Relaxed structures from a DFT study of C on Si's site next to interstitial H in Si3N4 (P63/m)

They can include metastable forms and reference structures, such as a clean host or a free molecule. Learned potentials proposed many of the starting structures, and made any amorphous part.

A periodic cell (CHN96Si71, net moment 1 μB), relaxed in HSE06:
169
Lattice="0 -13.173 0 11.4082 -6.5865 0 -3.8027 6.5865 11.6245" pbc="T T T"
N 8.622 -15.351 0.726
Si 5.395 -14.694 0.718
Si 10.023 -14.327 0.733
N 5.211 -12.968 0.725
N 1.369 -11.207 0.746
N 8.982 -11.203 0.726
Si 7.396 -10.499 0.725
N 4.817 -8.762 0.73
N 7.607 -8.782 0.726
Si 1.589 -8.105 0.731
Si 9.2 -8.104 0.731
Si 6.223 -7.744 0.727
N 1.417 -6.377 0.711
N 9.022 -6.377 0.744
N 5.177 -4.617 0.709
Si 3.59 -3.914 0.672
N 1.023 -2.18 0.725
N 3.802 -2.198 0.702
Si 2.423 -1.156 0.721
Si -0.216 -10.498 0.784
N -0.003 -8.781 0.752
N 2.792 -4.412 2.146
Si 7.819 -15.851 2.18
N 6.235 -15.139 2.175
N 2.397 -13.382 2.178
N 9.997 -13.378 2.187
Si 5.183 -12.02 2.179
Si 2.215 -11.657 2.189
Si 9.815 -11.649 2.182
N 3.803 -10.978 2.189
N 6.585 -10.999 2.177
Si 4.008 -9.261 2.184
N 2.421 -8.556 2.188
N 10.035 -8.556 2.182
N 6.188 -6.792 2.177
Si 1.384 -5.43 2.167
Si 8.991 -5.431 2.204
Si 6.014 -5.066 2.166
N 0.001 -4.391 2.177
N 7.607 -4.393 2.174
Si 0.212 -2.676 2.178
N 10.399 -17.588 2.267
N 8.634 -15.362 3.635
Si 5.4 -14.693 3.629
Si 10.026 -14.323 3.646
N 5.205 -12.967 3.636
N 1.393 -11.208 3.648
N 8.977 -11.174 3.625
Si 7.383 -10.494 3.633
N 4.822 -8.773 3.637
N 7.597 -8.779 3.635
Si 1.584 -8.106 3.646
Si 9.193 -8.114 3.635
Si 6.218 -7.739 3.633
N 1.404 -6.376 3.626
N 9.006 -6.389 3.647
N 5.192 -4.609 3.624
Si 3.603 -3.911 3.606
N 1.019 -2.174 3.63
N 3.81 -2.196 3.616
Si 2.427 -1.162 3.626
N -0.008 -8.796 3.685
Si -0.184 -10.522 3.753
Si 5.169 -12.023 5.093
Si 2.196 -11.676 5.094
N 3.776 -10.982 5.122
N 6.573 -11.004 5.088
Si 4.009 -9.261 5.091
N 2.438 -8.54 5.09
N -1.465 -6.75 5.071
N 6.189 -6.788 5.083
Si 8.999 -5.471 5.12
Si 1.39 -5.409 5.073
Si 6.037 -5.06 5.077
Si -1.602 -5.033 5.082
N 0 -4.38 5.082
N 2.799 -4.399 5.064
N 7.644 -4.392 5.085
Si 0.212 -2.668 5.085
Si 7.829 -2.671 5.091
N -1.38 -1.979 5.088
N 6.238 -1.973 5.083
N 2.399 -0.221 5.084
N -0.879 1.986 5.269
N 8.631 -15.331 6.538
N 5.21 -12.973 6.545
N 1.253 -11.277 6.539
N 8.975 -11.174 6.545
Si 7.373 -10.508 6.549
N 4.823 -8.765 6.539
N 7.584 -8.8 6.543
N 0.013 -8.555 6.54
Si 9.178 -8.147 6.541
Si 1.62 -8.044 6.537
Si -1.421 -7.663 6.54
Si 6.222 -7.737 6.539
N 8.935 -6.44 6.539
N 1.459 -6.325 6.533
N 5.204 -4.606 6.534
Si 3.607 -3.917 6.528
N 1.019 -2.175 6.54
N 3.813 -2.201 6.534
Si 5.403 -1.525 6.539
Si 2.43 -1.169 6.538
C -0.174 1.752 6.539
H -0.154 -9.54 6.552
N -0.878 1.986 7.81
Si 5.169 -12.022 7.997
N 3.776 -10.982 7.959
N 6.573 -11.003 8.012
Si 4.009 -9.262 7.987
N 2.439 -8.54 7.984
N 6.19 -6.789 7.994
N -1.467 -6.75 8.011
Si 1.388 -5.41 7.992
Si 6.038 -5.061 7.991
Si -1.604 -5.033 8.007
N -0.001 -4.38 7.999
N 2.798 -4.4 7.99
N 7.645 -4.392 7.988
Si 0.211 -2.668 7.994
Si 7.829 -2.671 7.986
N -1.381 -1.98 7.995
N 6.239 -1.972 7.995
N 2.399 -0.221 7.992
Si -2.408 1.115 7.959
Si 2.197 1.497 7.983
Si -0.184 2.65 9.327
N -0.008 -8.797 9.395
N 4.822 -8.773 9.442
Si 1.584 -8.107 9.427
Si -1.381 -7.737 9.434
Si 6.218 -7.739 9.446
N 1.4 -6.378 9.438
N 5.195 -4.609 9.442
Si 3.605 -3.911 9.443
N 1.017 -2.173 9.45
N 3.811 -2.196 9.449
Si -2.217 -1.528 9.448
Si 5.401 -1.518 9.448
Si 2.427 -1.163 9.449
N -2.402 0.197 9.432
N 1.395 1.966 9.429
N -2.772 4.397 9.441
Si 7.381 -10.493 9.472
N 7.596 -8.779 9.454
N -2.435 -4.588 9.466
N 5.208 0.209 9.455
N -1.006 2.169 10.814
Si 5.186 -12.017 10.914
N 3.804 -10.978 10.892
N 6.586 -10.994 10.938
Si 4.01 -9.261 10.895
N 2.423 -8.556 10.886
N -1.412 -6.791 10.894
N 6.19 -6.794 10.901
Si 1.379 -5.432 10.895
Si -1.599 -5.063 10.909
Si 6.019 -5.067 10.9
N -0.004 -4.392 10.906
N 2.788 -4.415 10.893
N 7.61 -4.394 10.896
Si 0.207 -2.675 10.902
Si 7.822 -2.679 10.895
N -1.379 -1.972 10.902
N 6.239 -1.964 10.901
N 2.396 -0.208 10.897
Si -2.415 1.154 10.875
Si 2.216 1.517 10.889

A periodic cell (CHN96Si71, charge -3), relaxed in HSE06:
169
Lattice="0 -13.173 0 11.4082 -6.5865 0 -3.8027 6.5865 11.6245" pbc="T T T"
N 8.62 -15.327 0.714
Si 5.388 -14.701 0.727
Si 10.037 -14.328 0.721
N 5.211 -12.97 0.723
N 1.396 -11.194 0.712
N 8.976 -11.194 0.721
Si 7.391 -10.489 0.733
N 0.003 -8.783 0.709
N 4.824 -8.765 0.718
N 7.6 -8.773 0.731
Si 1.584 -8.104 0.728
Si 9.191 -8.077 0.734
Si 6.221 -7.729 0.724
N 1.405 -6.377 0.732
N 5.192 -4.609 0.748
Si 3.598 -3.914 0.748
N 1.005 -2.155 0.722
N 3.797 -2.195 0.731
Si 2.422 -1.154 0.722
Si -0.21 -10.515 0.782
N 9.01 -6.362 0.758
N 10.031 -13.349 2.15
N 10.466 -17.593 2.21
Si 7.817 -15.817 2.178
N 6.208 -15.168 2.163
N 2.393 -13.38 2.175
Si 5.173 -12.033 2.186
Si 2.173 -11.652 2.19
Si 9.824 -11.642 2.169
N 3.79 -10.99 2.17
N 6.586 -11.012 2.179
Si 4.009 -9.277 2.168
N 10.027 -8.569 2.178
N 2.44 -8.542 2.175
N 6.192 -6.792 2.181
Si 1.38 -5.42 2.174
Si 9.065 -5.37 2.248
Si 6.032 -5.055 2.204
N 0.002 -4.374 2.179
N 2.759 -4.378 2.187
N 7.62 -4.369 2.226
Si 0.213 -2.66 2.178
N 8.56 -15.18 3.569
Si 10.03 -14.298 3.61
N 5.237 -12.989 3.628
N 8.987 -11.222 3.632
Si 7.4 -10.525 3.635
N 4.847 -8.798 3.603
N 7.601 -8.815 3.633
N 0.014 -8.711 3.622
Si 1.6 -8.083 3.633
Si 9.185 -8.129 3.631
Si 6.228 -7.761 3.621
N 1.437 -6.352 3.631
N 8.962 -6.44 3.629
N 5.097 -4.671 3.624
Si 3.562 -3.887 3.636
N 1.019 -2.16 3.635
N 3.812 -2.185 3.637
Si 2.437 -1.143 3.637
Si 5.45 -14.731 3.673
N 1.371 -11.221 3.651
Si -0.186 -10.395 4.052
N 9.626 -4.058 4.659
N 3.87 -10.99 5.046
Si 8.146 -2.949 5.017
Si 5.219 -12.05 5.083
Si 2.264 -11.622 5.067
N 6.617 -11.025 5.092
Si 4.053 -9.278 5.068
N 2.511 -8.504 5.059
N -1.37 -6.805 5.099
N 6.121 -6.846 5.085
Si 1.375 -5.418 5.086
Si 8.806 -5.449 5.051
Si -1.59 -5.1 5.093
Si 5.855 -5.124 5.109
N -0.01 -4.388 5.088
N 2.742 -4.359 5.092
Si 0.209 -2.672 5.086
N -1.38 -1.986 5.087
N 6.285 -2.035 5.081
N 2.407 -0.191 5.091
N 7.385 -4.498 5.166
C 0.276 -10.264 5.997
N 8.67 -15.381 6.541
N 5.224 -12.988 6.539
N 8.983 -11.226 6.544
N 1.492 -11.002 6.471
Si 7.406 -10.513 6.547
N 0.153 -8.822 6.451
N 4.843 -8.809 6.542
N 7.614 -8.795 6.539
Si 1.673 -8.078 6.521
Si 9.198 -8.084 6.538
Si -1.291 -7.855 6.521
Si 6.222 -7.768 6.542
N 1.451 -6.355 6.544
N 9.008 -6.376 6.529
N 1.02 -2.166 6.538
Si 5.454 -1.559 6.494
Si 2.433 -1.133 6.541
H -0.538 2.431 6.498
N 5.041 -4.701 6.571
Si 3.536 -3.879 6.559
N 3.808 -2.179 6.555
Si 5.172 -12.034 7.99
N 3.8 -10.986 8.001
N 6.588 -11.02 7.992
Si 4.03 -9.279 7.998
N 2.478 -8.516 8
N -1.345 -6.835 7.966
N 6.173 -6.814 7.99
Si 1.373 -5.425 8.002
Si -1.585 -5.115 7.981
Si 5.968 -5.083 7.986
N -0.011 -4.393 7.989
N 2.732 -4.358 8.02
N 7.537 -4.414 7.991
Si 0.203 -2.672 7.988
Si 7.845 -2.712 7.966
N -1.38 -1.967 7.995
N 6.241 -1.986 7.989
N 2.352 -0.159 7.976
Si -2.439 1.167 8.022
Si 2.155 1.597 7.968
N -1.182 2.17 8.21
N 7.6 -8.82 9.438
Si 1.588 -8.117 9.44
Si -1.373 -7.764 9.434
Si 6.238 -7.754 9.445
N 1.419 -6.38 9.448
N -2.427 -4.656 9.432
N 1.014 -2.162 9.439
N 3.791 -2.17 9.443
Si 5.402 -1.517 9.429
Si 2.408 -1.119 9.429
Si -0.262 2.657 9.44
N -2.81 4.443 9.447
Si 7.393 -10.532 9.453
N 0.007 -8.785 9.466
N 4.838 -8.78 9.45
N 5.14 -4.627 9.451
Si 3.573 -3.885 9.455
Si -2.231 -1.532 9.452
N -2.497 0.155 9.477
N 5.209 0.208 9.455
N 1.376 2.009 9.459
Si 5.192 -12.016 10.925
N 3.807 -10.974 10.912
N 6.602 -11.012 10.91
Si 4.017 -9.259 10.9
N 2.432 -8.551 10.896
N -1.399 -6.796 10.891
N 6.187 -6.792 10.89
Si 1.381 -5.433 10.899
Si -1.587 -5.075 10.895
Si 6.011 -5.065 10.889
N 0.005 -4.39 10.883
N 2.772 -4.395 10.909
N 7.601 -4.383 10.899
Si 0.21 -2.672 10.891
Si 7.806 -2.664 10.889
N -1.375 -1.977 10.899
N 6.214 -1.966 10.902
N 2.378 -0.192 10.897
Si -2.414 1.158 10.886
Si 2.207 1.542 10.899
N -1.006 2.16 10.96

A periodic cell (CHN96Si71, charge -2, net moment 1 μB), relaxed in HSE06:
169
Lattice="0 -13.173 0 11.4082 -6.5865 0 -3.8027 6.5865 11.6245" pbc="T T T"
N 8.62 -15.339 0.727
Si 5.392 -14.696 0.719
Si 10.029 -14.328 0.731
N 5.203 -12.969 0.724
N 1.388 -11.195 0.723
N 8.984 -11.201 0.724
Si -0.204 -10.5 0.719
Si 7.396 -10.505 0.73
N 0.003 -8.778 0.7
N 4.821 -8.771 0.731
N 7.606 -8.788 0.737
Si 1.591 -8.104 0.728
Si 9.199 -8.106 0.726
Si 6.223 -7.748 0.741
N 1.418 -6.376 0.72
N 9.016 -6.386 0.719
N 5.179 -4.617 0.737
Si 3.59 -3.912 0.706
N 1.02 -2.175 0.726
N 3.8 -2.195 0.723
Si 2.422 -1.15 0.725
N 10.4 -17.59 2.134
Si 7.813 -15.845 2.183
N 6.221 -15.141 2.174
N 2.383 -13.373 2.18
N 9.995 -13.373 2.175
Si 5.167 -12.021 2.179
Si 9.816 -11.654 2.181
Si 2.189 -11.643 2.202
N 3.792 -10.978 2.187
N 6.583 -11.016 2.175
Si 4.001 -9.263 2.187
N 10.029 -8.567 2.175
N 2.426 -8.548 2.18
N 6.173 -6.798 2.187
Si 1.381 -5.433 2.179
Si 9.001 -5.427 2.185
Si 6.014 -5.067 2.193
N -0.001 -4.391 2.177
N 2.776 -4.398 2.164
N 7.602 -4.39 2.178
Si 0.209 -2.676 2.179
N 8.595 -15.317 3.62
Si 5.396 -14.691 3.636
Si 10.021 -14.327 3.643
N 5.191 -12.963 3.637
N 1.354 -11.193 3.644
N 8.977 -11.19 3.627
Si 7.382 -10.516 3.634
N -0.012 -8.77 3.585
N 4.818 -8.784 3.637
N 7.585 -8.806 3.636
Si 1.569 -8.112 3.647
Si 9.172 -8.115 3.622
Si 6.214 -7.752 3.639
N 1.418 -6.371 3.632
N 8.918 -6.425 3.593
N 5.152 -4.622 3.629
Si 3.582 -3.894 3.621
N 1.013 -2.171 3.631
N 3.796 -2.179 3.625
Si 2.412 -1.142 3.638
Si -0.274 -10.497 3.677
N -1.18 2.197 4.929
Si 8.969 -5.402 5.034
Si 5.146 -12.015 5.096
Si 2.139 -11.634 5.124
N 3.757 -10.977 5.13
N 6.569 -11.014 5.086
Si 3.986 -9.256 5.095
N 2.43 -8.537 5.084
N -1.452 -6.777 5.073
N 6.156 -6.801 5.085
Si 1.396 -5.423 5.091
Si -1.592 -5.074 5.082
Si 5.983 -5.072 5.088
N 0.001 -4.386 5.082
N 2.783 -4.374 5.076
N 7.543 -4.4 5.086
Si 0.205 -2.672 5.087
Si 7.841 -2.7 5.087
N -1.381 -1.966 5.077
N 6.23 -1.976 5.079
N 2.368 -0.2 5.096
N 8.594 -15.31 6.534
N 5.212 -12.973 6.543
N 8.988 -11.182 6.534
Si 7.395 -10.508 6.531
N 4.827 -8.774 6.541
N 7.593 -8.793 6.531
Si 1.528 -8.108 6.541
Si 9.177 -8.104 6.525
Si -1.332 -7.778 6.532
Si 6.218 -7.744 6.537
N 8.942 -6.398 6.507
N 1.512 -6.33 6.537
Si 3.589 -3.907 6.543
N 1.02 -2.166 6.543
N 3.81 -2.193 6.539
Si 5.407 -1.526 6.532
H -0.244 0.511 6.494
N 1.355 -11.261 6.646
N 0.016 -8.666 6.565
N 5.166 -4.624 6.554
Si 2.433 -1.149 6.551
C 0.116 1.342 7.064
Si 5.205 -12.025 7.996
N 3.844 -10.974 8.015
N 6.61 -11.015 7.989
Si 4.014 -9.251 7.995
N 2.452 -8.542 7.991
N -1.46 -6.778 8.002
N 6.194 -6.791 7.992
Si 1.395 -5.424 7.982
Si -1.592 -5.072 7.989
Si 6.045 -5.061 7.989
N 0.003 -4.385 7.993
N 2.786 -4.381 8.008
N 7.649 -4.386 7.995
Si 0.209 -2.671 7.992
Si 7.833 -2.662 7.97
N -1.376 -1.957 7.983
N 6.229 -1.984 7.995
N 2.461 -0.226 8.024
Si -2.389 1.131 7.951
Si 2.271 1.503 8.039
N -0.817 1.917 7.972
Si 7.408 -10.499 9.438
N 7.607 -8.784 9.434
Si 1.593 -8.116 9.419
Si -1.37 -7.745 9.424
Si 6.231 -7.739 9.445
N 1.409 -6.382 9.438
N -2.41 -4.592 9.449
N 5.198 -4.615 9.444
N 1.021 -2.17 9.449
Si -2.213 -1.518 9.44
Si 5.406 -1.526 9.447
N -2.432 0.196 9.438
N 5.232 0.199 9.449
Si -0.15 2.651 9.402
N -2.769 4.392 9.44
N 0.003 -8.799 9.456
N 4.834 -8.762 9.451
Si 3.609 -3.916 9.451
N 3.818 -2.204 9.474
Si 2.438 -1.167 9.464
N 1.444 1.985 9.483
Si 5.204 -12.019 10.901
N 3.826 -10.977 10.917
N 6.604 -11.002 10.882
Si 4.018 -9.257 10.899
N 2.431 -8.552 10.893
N -1.409 -6.795 10.893
N 6.196 -6.791 10.899
Si 1.383 -5.438 10.89
Si -1.584 -5.067 10.898
Si 6.025 -5.068 10.9
N 0.009 -4.391 10.899
N 2.794 -4.423 10.899
N 7.615 -4.393 10.904
Si 0.211 -2.675 10.9
Si 7.828 -2.68 10.892
N -1.37 -1.963 10.895
N 6.241 -1.975 10.9
N 2.404 -0.212 10.916
Si -2.41 1.151 10.881
Si 2.238 1.519 10.927
N -1.001 2.166 10.865

A periodic cell (CHN96Si71, charge +1), relaxed in HSE06:
169
Lattice="0 -13.173 0 11.4082 -6.5865 0 -3.8027 6.5865 11.6245" pbc="T T T"
N 8.619 -15.352 0.719
Si 5.394 -14.695 0.713
Si 10.023 -14.33 0.725
N 5.211 -12.971 0.718
N 1.368 -11.212 0.734
N 8.981 -11.208 0.721
Si 7.396 -10.503 0.719
N 4.817 -8.765 0.724
N 7.608 -8.785 0.721
Si 1.589 -8.109 0.723
Si 9.2 -8.106 0.728
Si 6.224 -7.75 0.725
N 1.416 -6.381 0.702
N 9.025 -6.377 0.745
N 5.178 -4.621 0.711
Si 3.592 -3.917 0.679
N 1.022 -2.187 0.718
N 3.802 -2.202 0.687
Si 2.42 -1.162 0.715
Si -0.214 -10.499 0.774
N -0.003 -8.784 0.75
N 2.791 -4.413 2.143
Si 7.817 -15.852 2.175
N 6.234 -15.14 2.17
N 2.395 -13.386 2.17
N 10.001 -13.384 2.181
Si 5.186 -12.02 2.172
Si 2.221 -11.663 2.168
Si 9.815 -11.655 2.177
N 3.804 -10.98 2.184
N 6.586 -10.999 2.173
Si 4.009 -9.263 2.177
N 2.419 -8.563 2.18
N 10.036 -8.556 2.18
N 6.195 -6.795 2.175
Si 1.383 -5.432 2.158
Si 8.994 -5.43 2.203
Si 6.017 -5.07 2.168
N 0 -4.395 2.17
N 7.609 -4.396 2.176
Si 0.211 -2.679 2.173
N 10.402 -17.586 2.267
N 8.636 -15.368 3.633
Si 5.398 -14.689 3.623
Si 10.026 -14.329 3.636
N 5.2 -12.965 3.631
N 1.393 -11.216 3.633
N 8.976 -11.187 3.624
Si 7.386 -10.496 3.628
N 4.821 -8.772 3.632
N 7.603 -8.778 3.632
Si 1.588 -8.105 3.633
Si 9.199 -8.116 3.634
Si 6.22 -7.743 3.629
N 1.407 -6.379 3.616
N 5.193 -4.608 3.621
Si 3.604 -3.907 3.601
N 1.019 -2.175 3.626
N 3.809 -2.192 3.61
Si 2.424 -1.164 3.619
Si -0.166 -10.52 3.729
N -0.007 -8.803 3.697
N 9.038 -6.378 3.658
Si 5.168 -12.023 5.087
Si 2.202 -11.681 5.063
N 3.767 -10.98 5.122
N 6.568 -11.001 5.081
Si 4.007 -9.257 5.083
N 2.43 -8.548 5.08
N -1.435 -6.763 5.066
N 6.198 -6.789 5.08
Si 8.974 -5.476 5.128
Si 1.397 -5.404 5.059
Si 6.03 -5.062 5.074
Si -1.597 -5.041 5.077
N 0.002 -4.385 5.075
N 2.8 -4.391 5.055
N 7.642 -4.388 5.087
Si 0.214 -2.675 5.079
Si 7.822 -2.664 5.087
N -1.378 -1.986 5.085
N 6.235 -1.969 5.078
N 2.386 -0.217 5.085
N -0.855 1.982 5.314
N 8.629 -15.336 6.535
N 5.202 -12.971 6.54
N 1.193 -11.306 6.534
N 8.972 -11.187 6.537
Si 7.371 -10.514 6.543
N 4.814 -8.76 6.534
N 7.581 -8.805 6.538
Si 9.177 -8.167 6.536
Si 1.623 -8.028 6.519
Si -1.42 -7.672 6.527
Si 6.221 -7.74 6.534
N 8.948 -6.449 6.535
N 1.484 -6.316 6.515
N 5.201 -4.606 6.529
Si 3.604 -3.917 6.523
N 1.017 -2.177 6.535
N 3.811 -2.2 6.528
Si 5.398 -1.521 6.534
Si 2.428 -1.177 6.533
C -0.171 1.951 6.527
N 0.015 -8.592 6.55
H -0.081 -9.209 7.336
N -0.854 1.985 7.756
Si -2.437 1.11 7.941
Si 5.169 -12.024 7.994
N 3.766 -10.984 7.951
N 6.567 -11 8.007
Si 4.003 -9.261 7.979
N 2.415 -8.565 7.968
N -1.473 -6.765 8.005
N 6.198 -6.789 7.987
Si 1.39 -5.412 7.981
Si 6.029 -5.063 7.986
Si -1.606 -5.044 8
N -0.003 -4.39 7.99
N 2.796 -4.399 7.985
N 7.641 -4.388 7.976
Si 0.211 -2.679 7.989
Si 7.817 -2.663 7.98
N -1.38 -1.988 7.987
N 6.233 -1.968 7.99
N 2.385 -0.22 7.982
Si 2.201 1.488 8.005
N -0.02 -8.821 9.361
N 4.813 -8.77 9.432
N 7.598 -8.776 9.448
Si 1.583 -8.111 9.42
Si -1.398 -7.74 9.432
Si 6.215 -7.742 9.439
N 1.396 -6.388 9.427
N 5.193 -4.61 9.436
Si 3.602 -3.911 9.438
N 1.015 -2.176 9.442
N 3.807 -2.195 9.44
Si -2.212 -1.532 9.438
Si 5.396 -1.517 9.446
Si 2.422 -1.167 9.446
N -2.37 0.207 9.41
N 1.394 1.949 9.439
Si -0.169 2.624 9.368
N -2.775 4.383 9.435
Si 7.381 -10.493 9.466
N -2.437 -4.595 9.456
N 5.203 0.21 9.452
N -1.008 2.158 10.818
Si 5.189 -12.018 10.912
N 3.806 -10.98 10.889
N 6.585 -10.992 10.932
Si 4.008 -9.262 10.889
N 2.414 -8.566 10.876
N -1.41 -6.799 10.887
N 6.193 -6.797 10.894
Si 1.379 -5.436 10.888
Si -1.599 -5.067 10.897
Si 6.014 -5.072 10.895
N -0.004 -4.396 10.898
N 2.787 -4.418 10.886
N 7.608 -4.399 10.886
Si 0.207 -2.679 10.896
Si 7.815 -2.684 10.892
N -1.379 -1.973 10.893
N 6.237 -1.965 10.896
N 2.396 -0.214 10.895
Si -2.422 1.148 10.87
Si 2.227 1.507 10.903

A periodic cell (CHN96Si71, net moment 1 μB), relaxed in HSE06:
169
Lattice="0 -13.173 0 11.4082 -6.5865 0 -3.8027 6.5865 11.6245" pbc="T T T"
N 8.619 -15.349 0.724
Si 5.394 -14.694 0.713
Si 10.022 -14.33 0.734
N 5.212 -12.968 0.723
N 1.371 -11.211 0.744
N 8.983 -11.208 0.729
Si 7.398 -10.5 0.726
N 4.815 -8.762 0.729
N 7.606 -8.781 0.726
Si 1.59 -8.103 0.732
Si 9.199 -8.103 0.732
Si 6.221 -7.744 0.724
N 1.423 -6.375 0.708
N 9.026 -6.375 0.745
N 5.177 -4.618 0.703
Si 3.591 -3.916 0.658
N 1.02 -2.18 0.724
N 3.802 -2.197 0.68
Si 2.421 -1.157 0.718
Si -0.213 -10.501 0.792
N -0.003 -8.782 0.769
N 2.793 -4.407 2.136
Si 7.815 -15.852 2.178
N 6.231 -15.141 2.17
N 2.395 -13.383 2.175
N 10.003 -13.386 2.191
Si 5.184 -12.019 2.178
Si 2.215 -11.657 2.19
Si 9.819 -11.655 2.185
N 3.804 -10.979 2.186
N 6.588 -11.002 2.179
Si 4.007 -9.262 2.183
N 2.416 -8.559 2.189
N 10.033 -8.559 2.183
N 6.188 -6.794 2.174
Si 1.388 -5.429 2.163
Si 8.994 -5.428 2.206
Si 6.014 -5.068 2.162
N 0.002 -4.394 2.177
N 7.607 -4.394 2.171
Si 0.21 -2.678 2.178
N 10.403 -17.581 2.278
N 8.628 -15.362 3.634
Si 5.395 -14.692 3.625
Si 10.02 -14.33 3.65
N 5.206 -12.967 3.634
N 8.98 -11.191 3.632
Si 7.389 -10.501 3.636
N 4.821 -8.771 3.634
N 7.598 -8.786 3.635
Si 1.59 -8.102 3.65
Si 9.19 -8.113 3.634
Si 6.221 -7.741 3.63
N 1.411 -6.375 3.623
N 8.991 -6.392 3.642
N 5.189 -4.611 3.619
Si 3.603 -3.907 3.598
N 1.017 -2.175 3.63
N 3.806 -2.193 3.606
Si 2.422 -1.16 3.626
N 1.402 -11.202 3.651
Si -0.182 -10.535 3.783
N -0.006 -8.794 3.755
Si 5.175 -12.024 5.092
Si 2.207 -11.663 5.101
N 3.789 -10.979 5.118
N 6.58 -11.01 5.089
Si 4.014 -9.26 5.09
N 2.442 -8.538 5.088
N -1.446 -6.774 5.081
N 6.189 -6.791 5.081
Si 8.994 -5.463 5.112
Si 1.399 -5.411 5.074
Si -1.595 -5.052 5.088
Si 6.031 -5.063 5.074
N 0.002 -4.388 5.084
N 2.799 -4.391 5.058
N 7.634 -4.391 5.08
Si 0.21 -2.674 5.084
Si 7.817 -2.672 5.09
N -1.379 -1.975 5.089
N 6.228 -1.975 5.079
N 2.393 -0.217 5.083
N -0.89 1.983 5.258
N 8.602 -15.322 6.537
N 5.211 -12.973 6.544
N 1.288 -11.236 6.536
N 8.979 -11.187 6.545
N 4.825 -8.763 6.537
N 7.584 -8.805 6.544
N 0.016 -8.659 6.539
Si 1.62 -8.056 6.535
Si 9.171 -8.145 6.54
Si -1.412 -7.713 6.54
Si 6.224 -7.738 6.538
N 8.921 -6.437 6.538
N 1.493 -6.325 6.53
N 5.198 -4.611 6.532
Si 3.606 -3.915 6.525
N 1.016 -2.174 6.539
N 3.81 -2.199 6.531
Si 5.4 -1.524 6.538
Si 2.429 -1.167 6.536
H -0.202 0.507 6.537
C -0.148 1.594 6.537
Si 7.379 -10.514 6.55
N -0.889 1.983 7.817
Si 5.176 -12.023 7.998
N 3.79 -10.979 7.96
N 6.58 -11.007 8.013
Si 4.015 -9.26 7.985
N 2.443 -8.538 7.982
N -1.447 -6.773 7.999
N 6.19 -6.792 7.994
Si 1.397 -5.411 7.987
Si -1.597 -5.051 8.001
Si 6.032 -5.064 7.991
N 0.001 -4.388 7.995
N 2.798 -4.392 7.991
N 7.635 -4.391 7.99
Si 0.209 -2.674 7.993
Si 7.818 -2.672 7.984
N -1.381 -1.976 7.992
N 6.229 -1.975 7.996
N 2.392 -0.216 7.988
Si -2.413 1.123 7.963
Si 2.208 1.511 7.971
N -0.007 -8.794 9.321
Si -0.182 2.638 9.291
N 4.822 -8.77 9.441
Si 1.59 -8.104 9.419
Si -1.388 -7.743 9.429
Si 6.221 -7.742 9.447
N 1.405 -6.377 9.436
N 5.191 -4.613 9.444
Si 3.604 -3.908 9.444
N 1.014 -2.174 9.447
N 3.807 -2.192 9.449
Si -2.219 -1.527 9.448
Si 5.397 -1.517 9.45
Si 2.422 -1.16 9.445
N -2.416 0.194 9.433
N 1.403 1.973 9.421
N -2.778 4.396 9.439
Si 7.386 -10.501 9.473
N 7.597 -8.786 9.458
N -2.432 -4.606 9.459
N 5.211 0.21 9.457
N -1.003 2.176 10.797
Si 5.189 -12.015 10.915
N 3.806 -10.978 10.891
N 6.59 -10.994 10.941
Si 4.009 -9.262 10.892
N 2.419 -8.558 10.88
N -1.408 -6.798 10.888
N 6.192 -6.797 10.903
Si 1.381 -5.431 10.894
Si -1.597 -5.069 10.907
Si 6.02 -5.07 10.901
N -0.003 -4.394 10.904
N 2.789 -4.412 10.894
N 7.61 -4.394 10.898
Si 0.205 -2.677 10.9
Si 7.818 -2.68 10.895
N -1.382 -1.975 10.902
N 6.236 -1.966 10.901
N 2.393 -0.208 10.894
Si -2.411 1.157 10.869
Si 2.216 1.518 10.881
